Relaxed structures from a DFT study of atomic O adsorbed on Rh(111) precovered with 1.3 (Cp) per nm²

They can include metastable forms and reference structures, such as a clean host or a free molecule. Learned potentials proposed many of the starting structures, and made any amorphous part.

A slab (C10H10ORh100), relaxed in rev-vdW-DF2 with the first 50 atoms held:
121
Lattice="13.4753 0 0 -6.7377 11.67 0 0 0 22.5" pbc="T T F"
Rh 0 1.556 6
Rh 2.695 1.556 6
Rh 5.39 1.556 6
Rh 8.085 1.556 6
Rh 10.78 1.556 6
Rh -1.347 3.89 6
Rh 1.348 3.89 6
Rh 4.043 3.89 6
Rh 6.738 3.89 6
Rh 9.433 3.89 6
Rh -2.695 6.224 6
Rh 0 6.224 6
Rh 2.695 6.224 6
Rh 5.39 6.224 6
Rh 8.085 6.224 6
Rh -4.043 8.558 6
Rh -1.347 8.558 6
Rh 1.348 8.558 6
Rh 4.043 8.558 6
Rh 6.738 8.558 6
Rh -5.39 10.892 6
Rh -2.695 10.892 6
Rh 0 10.892 6
Rh 2.695 10.892 6
Rh 5.39 10.892 6
Rh 1.348 0.778 8.2
Rh 4.043 0.778 8.2
Rh 6.738 0.778 8.2
Rh 9.433 0.778 8.2
Rh 12.128 0.778 8.2
Rh 0 3.112 8.2
Rh 2.695 3.112 8.2
Rh 5.39 3.112 8.2
Rh 8.085 3.112 8.2
Rh 10.78 3.112 8.2
Rh -1.347 5.446 8.2
Rh 1.348 5.446 8.2
Rh 4.043 5.446 8.2
Rh 6.738 5.446 8.2
Rh 9.433 5.446 8.2
Rh -2.695 7.78 8.2
Rh 0 7.78 8.2
Rh 2.695 7.78 8.2
Rh 5.39 7.78 8.2
Rh 8.085 7.78 8.2
Rh -4.043 10.114 8.2
Rh -1.347 10.114 8.2
Rh 1.348 10.114 8.2
Rh 4.043 10.114 8.2
Rh 6.738 10.114 8.2
Rh -0.003 9.331 10.327
Rh 0.016 0.002 10.376
Rh 10.791 -0.001 10.355
Rh -1.343 2.349 10.376
Rh 1.343 2.348 10.371
Rh 4.038 2.33 10.354
Rh 6.737 2.333 10.352
Rh 9.435 2.335 10.352
Rh -2.681 4.667 10.378
Rh 0 4.667 10.367
Rh 2.68 4.663 10.378
Rh 5.388 4.67 10.354
Rh 8.09 4.679 10.358
Rh -4.034 7.009 10.373
Rh -1.341 7.003 10.379
Rh 1.334 7.001 10.381
Rh 4.035 7 10.356
Rh 6.739 7.017 10.374
Rh -5.39 9.336 10.374
Rh -2.697 9.331 10.383
Rh 2.689 9.333 10.37
Rh 5.405 9.327 10.373
Rh -4.058 11.665 10.373
Rh -1.352 11.656 10.369
Rh 1.341 11.662 10.367
Rh -0.004 1.541 12.505
Rh 2.711 1.572 12.516
Rh 5.404 1.558 12.526
Rh 8.078 1.55 12.529
Rh 10.757 1.554 12.521
Rh 4.062 3.88 12.522
Rh 6.735 3.886 12.526
Rh 9.41 3.874 12.521
Rh -2.72 6.231 12.519
Rh 2.725 6.241 12.517
Rh 5.383 6.207 12.524
Rh 8.07 6.182 12.514
Rh 4.024 8.549 12.524
Rh -2.701 10.933 12.507
Rh 2.727 10.916 12.519
Rh 5.362 10.905 12.507
Rh 0.001 6.201 12.573
Rh -4.029 8.547 12.595
Rh -1.374 8.552 12.598
Rh 1.384 8.556 12.601
Rh 0.001 10.925 12.614
Rh -1.374 3.876 12.698
Rh 1.368 3.882 12.698
Rh 6.723 8.539 12.691
Rh -5.392 10.906 12.698
O 0.002 9.323 13.816
C 0.007 5.686 14.627
C -4.505 8.842 14.637
C -0.754 3.44 14.737
C 0.724 3.426 14.736
C -1.18 4.812 14.696
C 1.179 4.789 14.698
C 7.622 8.243 14.694
C 6.64 9.292 14.731
C -4.707 10.306 14.698
C 7.358 10.583 14.731
H 1.303 2.597 15.146
H 2.15 5.122 15.069
H -2.146 5.162 15.062
H 0.019 6.655 15.138
H 7.447 7.228 15.057
H 5.634 9.184 15.138
H -3.938 10.984 15.073
H -6.561 11.492 15.139
H -1.348 2.623 15.151
H -3.673 8.382 15.181

A slab (C10H10ORh100), relaxed in rev-vdW-DF2 with the first 50 atoms held:
121
Lattice="13.4753 0 0 -6.7377 11.67 0 0 0 22.5" pbc="T T F"
Rh 0 1.556 6
Rh 2.695 1.556 6
Rh 5.39 1.556 6
Rh 8.085 1.556 6
Rh 10.78 1.556 6
Rh -1.347 3.89 6
Rh 1.348 3.89 6
Rh 4.043 3.89 6
Rh 6.738 3.89 6
Rh 9.433 3.89 6
Rh -2.695 6.224 6
Rh 0 6.224 6
Rh 2.695 6.224 6
Rh 5.39 6.224 6
Rh 8.085 6.224 6
Rh -4.043 8.558 6
Rh -1.347 8.558 6
Rh 1.348 8.558 6
Rh 4.043 8.558 6
Rh 6.738 8.558 6
Rh -5.39 10.892 6
Rh -2.695 10.892 6
Rh 0 10.892 6
Rh 2.695 10.892 6
Rh 5.39 10.892 6
Rh 1.348 0.778 8.2
Rh 4.043 0.778 8.2
Rh 6.738 0.778 8.2
Rh 9.433 0.778 8.2
Rh 12.128 0.778 8.2
Rh 0 3.112 8.2
Rh 2.695 3.112 8.2
Rh 5.39 3.112 8.2
Rh 8.085 3.112 8.2
Rh 10.78 3.112 8.2
Rh -1.347 5.446 8.2
Rh 1.348 5.446 8.2
Rh 4.043 5.446 8.2
Rh 6.738 5.446 8.2
Rh 9.433 5.446 8.2
Rh -2.695 7.78 8.2
Rh 0 7.78 8.2
Rh 2.695 7.78 8.2
Rh 5.39 7.78 8.2
Rh 8.085 7.78 8.2
Rh -4.043 10.114 8.2
Rh -1.347 10.114 8.2
Rh 1.348 10.114 8.2
Rh 4.043 10.114 8.2
Rh 6.738 10.114 8.2
Rh 0.001 0.007 10.347
Rh 5.39 0 10.378
Rh 10.782 0.007 10.354
Rh -1.331 2.347 10.402
Rh 1.349 2.349 10.372
Rh 4.033 2.318 10.392
Rh 6.723 2.323 10.37
Rh 9.431 2.331 10.359
Rh -2.678 4.657 10.373
Rh 0.001 4.667 10.375
Rh 2.682 4.655 10.381
Rh 5.381 4.655 10.358
Rh 8.086 4.663 10.357
Rh -4.033 7.006 10.363
Rh -1.34 7.006 10.367
Rh 1.338 6.998 10.366
Rh 4.033 6.993 10.357
Rh 6.74 7.003 10.355
Rh -2.693 9.35 10.376
Rh -0.004 9.349 10.371
Rh 2.689 9.334 10.351
Rh 5.39 9.337 10.351
Rh -5.388 9.354 10.372
Rh -4.028 11.664 10.368
Rh 1.335 11.665 10.372
Rh 10.779 1.543 12.524
Rh 8.115 1.574 12.517
Rh 4.052 3.888 12.527
Rh 6.739 3.906 12.53
Rh 9.416 3.886 12.523
Rh -2.733 6.235 12.516
Rh 2.733 6.248 12.515
Rh 5.398 6.227 12.525
Rh 8.076 6.218 12.527
Rh -1.352 8.534 12.503
Rh 4.049 8.548 12.523
Rh -4.07 8.552 12.522
Rh 1.372 8.562 12.513
Rh 6.734 8.562 12.524
Rh 2.711 10.887 12.519
Rh 5.343 10.854 12.523
Rh -0.023 1.516 12.568
Rh 2.676 1.566 12.571
Rh 5.384 1.569 12.605
Rh -0.009 6.258 12.585
Rh -5.396 10.859 12.601
Rh -1.355 3.882 12.697
Rh 1.359 3.942 12.707
Rh -2.669 10.859 12.7
Rh 0.037 10.895 12.679
O 1.324 0.743 13.847
C 5.384 0.972 14.647
C -0.033 5.791 14.637
C 4.255 0.02 14.719
C 6.61 0.15 14.689
C -1.199 4.888 14.698
C 1.16 4.926 14.71
C -1.967 10.352 14.733
C -0.492 10.43 14.724
C -0.735 3.531 14.75
C 0.743 3.558 14.759
H 7.567 0.541 15.039
H -2.179 5.217 15.049
H 3.268 0.298 15.088
H 1.335 2.731 15.15
H 2.129 5.289 15.059
H -2.509 9.489 15.123
H 0.142 9.637 15.122
H 5.342 1.923 15.189
H -1.303 2.696 15.163
H -0.051 6.754 15.158

A slab (C10H10ORh100), relaxed in rev-vdW-DF2 with the first 50 atoms held:
121
Lattice="13.4753 0 0 -6.7377 11.67 0 0 0 22.5" pbc="T T F"
Rh 0 1.556 6
Rh 2.695 1.556 6
Rh 5.39 1.556 6
Rh 8.085 1.556 6
Rh 10.78 1.556 6
Rh -1.347 3.89 6
Rh 1.348 3.89 6
Rh 4.043 3.89 6
Rh 6.738 3.89 6
Rh 9.433 3.89 6
Rh -2.695 6.224 6
Rh 0 6.224 6
Rh 2.695 6.224 6
Rh 5.39 6.224 6
Rh 8.085 6.224 6
Rh -4.043 8.558 6
Rh -1.347 8.558 6
Rh 1.348 8.558 6
Rh 4.043 8.558 6
Rh 6.738 8.558 6
Rh -5.39 10.892 6
Rh -2.695 10.892 6
Rh 0 10.892 6
Rh 2.695 10.892 6
Rh 5.39 10.892 6
Rh 1.348 0.778 8.2
Rh 4.043 0.778 8.2
Rh 6.738 0.778 8.2
Rh 9.433 0.778 8.2
Rh 12.128 0.778 8.2
Rh 0 3.112 8.2
Rh 2.695 3.112 8.2
Rh 5.39 3.112 8.2
Rh 8.085 3.112 8.2
Rh 10.78 3.112 8.2
Rh -1.347 5.446 8.2
Rh 1.348 5.446 8.2
Rh 4.043 5.446 8.2
Rh 6.738 5.446 8.2
Rh 9.433 5.446 8.2
Rh -2.695 7.78 8.2
Rh 0 7.78 8.2
Rh 2.695 7.78 8.2
Rh 5.39 7.78 8.2
Rh 8.085 7.78 8.2
Rh -4.043 10.114 8.2
Rh -1.347 10.114 8.2
Rh 1.348 10.114 8.2
Rh 4.043 10.114 8.2
Rh 6.738 10.114 8.2
Rh 5.394 9.336 10.329
Rh -0.001 0.006 10.381
Rh 2.692 0.014 10.37
Rh 5.389 0.006 10.351
Rh 8.088 0.011 10.354
Rh -1.339 2.332 10.364
Rh 1.347 2.333 10.376
Rh 4.028 2.331 10.37
Rh 6.736 2.346 10.364
Rh 9.439 2.35 10.383
Rh 0.011 4.657 10.375
Rh 2.683 4.66 10.38
Rh 5.392 4.661 10.364
Rh 8.088 4.668 10.374
Rh 10.774 4.658 10.38
Rh -1.355 6.991 10.36
Rh 1.35 6.998 10.351
Rh 4.051 7 10.371
Rh 6.748 7.001 10.391
Rh 9.417 6.993 10.373
Rh -2.702 9.332 10.356
Rh 0.002 9.336 10.354
Rh 2.708 9.335 10.367
Rh 8.077 9.343 10.368
Rh 4.052 11.669 10.366
Rh 5.4 1.538 12.516
Rh 8.079 1.525 12.513
Rh 10.788 1.54 12.526
Rh -1.355 3.905 12.508
Rh 4.059 3.899 12.506
Rh -2.663 6.249 12.51
Rh 0.003 6.245 12.522
Rh 5.36 6.204 12.507
Rh 2.69 6.255 12.527
Rh -4.041 8.573 12.525
Rh -1.341 8.562 12.524
Rh 1.349 8.562 12.527
Rh -5.35 10.884 12.506
Rh -2.67 10.879 12.52
Rh -0.004 10.886 12.521
Rh 2.66 10.907 12.517
Rh -0.016 1.546 12.603
Rh 6.724 3.874 12.604
Rh 4.011 8.548 12.614
Rh 6.763 8.564 12.6
Rh 5.377 10.919 12.613
Rh 2.712 1.546 12.691
Rh 1.344 3.913 12.7
Rh 9.443 3.877 12.697
Rh 8.081 6.242 12.687
O 5.391 9.334 13.824
C 0.488 1.821 14.642
C 7.215 4.169 14.639
C 1.849 1.248 14.697
C 2.808 2.318 14.728
C 0.662 3.287 14.702
C 2.065 3.595 14.732
C 8.577 3.595 14.7
C 9.534 4.666 14.731
C 7.388 5.635 14.695
C 8.79 5.942 14.729
H 2.045 0.239 15.066
H 3.818 2.226 15.131
H 8.769 2.588 15.075
H -0.116 3.954 15.077
H 2.486 4.516 15.139
H 10.543 4.583 15.136
H 6.607 6.306 15.057
H 9.212 6.866 15.128
H -0.332 1.339 15.186
H 6.397 3.693 15.191

A slab (C10H10ORh100), relaxed in rev-vdW-DF2 with the first 50 atoms held:
121
Lattice="13.4753 0 0 -6.7377 11.67 0 0 0 22.5" pbc="T T F"
Rh 0 1.556 6
Rh 2.695 1.556 6
Rh 5.39 1.556 6
Rh 8.085 1.556 6
Rh 10.78 1.556 6
Rh -1.347 3.89 6
Rh 1.348 3.89 6
Rh 4.043 3.89 6
Rh 6.738 3.89 6
Rh 9.433 3.89 6
Rh -2.695 6.224 6
Rh 0 6.224 6
Rh 2.695 6.224 6
Rh 5.39 6.224 6
Rh 8.085 6.224 6
Rh -4.043 8.558 6
Rh -1.347 8.558 6
Rh 1.348 8.558 6
Rh 4.043 8.558 6
Rh 6.738 8.558 6
Rh -5.39 10.892 6
Rh -2.695 10.892 6
Rh 0 10.892 6
Rh 2.695 10.892 6
Rh 5.39 10.892 6
Rh 1.348 0.778 8.2
Rh 4.043 0.778 8.2
Rh 6.738 0.778 8.2
Rh 9.433 0.778 8.2
Rh 12.128 0.778 8.2
Rh 0 3.112 8.2
Rh 2.695 3.112 8.2
Rh 5.39 3.112 8.2
Rh 8.085 3.112 8.2
Rh 10.78 3.112 8.2
Rh -1.347 5.446 8.2
Rh 1.348 5.446 8.2
Rh 4.043 5.446 8.2
Rh 6.738 5.446 8.2
Rh 9.433 5.446 8.2
Rh -2.695 7.78 8.2
Rh 0 7.78 8.2
Rh 2.695 7.78 8.2
Rh 5.39 7.78 8.2
Rh 8.085 7.78 8.2
Rh -4.043 10.114 8.2
Rh -1.347 10.114 8.2
Rh 1.348 10.114 8.2
Rh 4.043 10.114 8.2
Rh 6.738 10.114 8.2
Rh 1.345 6.995 10.349
Rh 0.005 0.008 10.354
Rh 2.7 0.008 10.369
Rh 5.389 0.016 10.376
Rh 8.083 0.005 10.351
Rh 10.78 0.01 10.36
Rh 1.353 2.339 10.368
Rh 4.04 2.333 10.374
Rh 6.723 2.332 10.371
Rh 9.43 2.348 10.374
Rh -1.345 2.353 10.374
Rh -2.696 4.668 10.376
Rh -0.005 4.675 10.397
Rh 2.705 4.659 10.376
Rh 5.38 4.655 10.376
Rh 8.091 4.656 10.378
Rh -4.028 6.992 10.371
Rh -1.359 6.994 10.371
Rh 4.042 6.998 10.35
Rh 6.745 6.993 10.36
Rh -5.378 9.334 10.36
Rh -2.681 9.337 10.376
Rh -0.003 9.337 10.35
Rh 2.68 9.331 10.371
Rh 5.388 9.337 10.354
Rh -0.004 1.539 12.523
Rh 8.088 1.537 12.515
Rh 10.776 1.517 12.518
Rh 1.329 3.913 12.513
Rh 6.744 3.899 12.503
Rh 2.744 6.225 12.519
Rh 8.049 6.25 12.509
Rh 5.392 6.252 12.521
Rh -4.036 8.572 12.521
Rh 4.036 8.564 12.521
Rh 6.733 8.562 12.526
Rh -5.406 10.883 12.527
Rh -2.686 10.854 12.513
Rh 0.02 10.932 12.522
Rh 2.692 10.879 12.523
Rh 5.395 10.89 12.524
Rh 2.673 1.545 12.6
Rh -1.336 3.895 12.605
Rh 0.033 6.239 12.577
Rh -1.36 8.571 12.612
Rh 1.377 8.58 12.606
Rh 5.389 1.54 12.694
Rh 4.04 3.905 12.701
Rh 9.416 3.86 12.689
Rh -2.738 6.213 12.701
O 0.019 7.809 13.846
C 3.148 1.835 14.641
C -1.849 4.182 14.648
C 4.498 1.238 14.699
C 5.477 2.289 14.735
C 3.347 3.298 14.703
C 10.294 3.546 14.695
C 4.757 3.58 14.736
C 9.285 4.569 14.732
C -2.092 5.638 14.72
C 9.97 5.877 14.74
H 10.146 2.524 15.049
H 4.674 0.224 15.061
H 6.482 2.176 15.145
H 2.58 3.979 15.077
H 8.279 4.438 15.134
H 5.191 4.494 15.143
H -1.345 6.344 15.084
H 9.502 6.782 15.129
H 2.317 1.368 15.181
H -1.01 3.735 15.193
